Relaxed surfaces of AgMg2InTe4 (I-42m)

Miller indices refer to the conventional cell with roughly a = 6.6 Å, c = 12.9 Å. A slab's termination, or an adsorbate's site, needn't be the most stable one. Unless it was free, the lattice is the bulk crystal's, which may come from another functional.

A (001) slab with H added as an adsorbate (2 Ag, 1 H, 2 In, 4 Mg and 8 Te atoms, net moment 0.3 μB), relaxed in r2SCAN+rVV10 with the first 11 atoms held:
17
Lattice="6.4839 0 0 0 6.4839 0 0 0 27.1184" pbc="T T F"
Te 4.69 1.513 7.459
Te 1.794 4.971 7.459
Mg 0 3.242 8.462
Ag 0 0 8.977
In 3.242 3.242 9.044
Te 1.496 1.726 10.748
Te 4.988 4.758 10.748
Mg 3.242 0 12.062
Mg 0 3.242 12.557
Te 4.738 1.516 13.87
Te 1.746 4.968 13.87
In 6.342 6.361 15.436
Ag 3.262 2.693 15.928
Mg 2.83 5.38 16.702
H 2.257 3.585 17.027
Te 5.339 4.436 17.091
Te 1.397 1.094 17.372

A (001) slab (2 Ag, 2 In, 4 Mg and 8 Te atoms), relaxed in r2SCAN+rVV10 with the first 11 atoms held:
16
Lattice="6.4839 0 0 0 6.4839 0 0 0 27.1184" pbc="T T F"
Te 4.69 1.513 7.459
Te 1.794 4.971 7.459
Mg 0 3.242 8.462
Ag 0 0 8.977
In 3.242 3.242 9.044
Te 1.496 1.726 10.748
Te 4.988 4.758 10.748
Mg 3.242 0 12.062
Mg 0 3.242 12.557
Te 4.738 1.516 13.87
Te 1.746 4.968 13.87
In 0.005 0.01 15.577
Ag 3.259 3.272 15.634
Mg 3.249 0.004 16.138
Te 1.464 1.742 17.146
Te 5.041 4.775 17.17
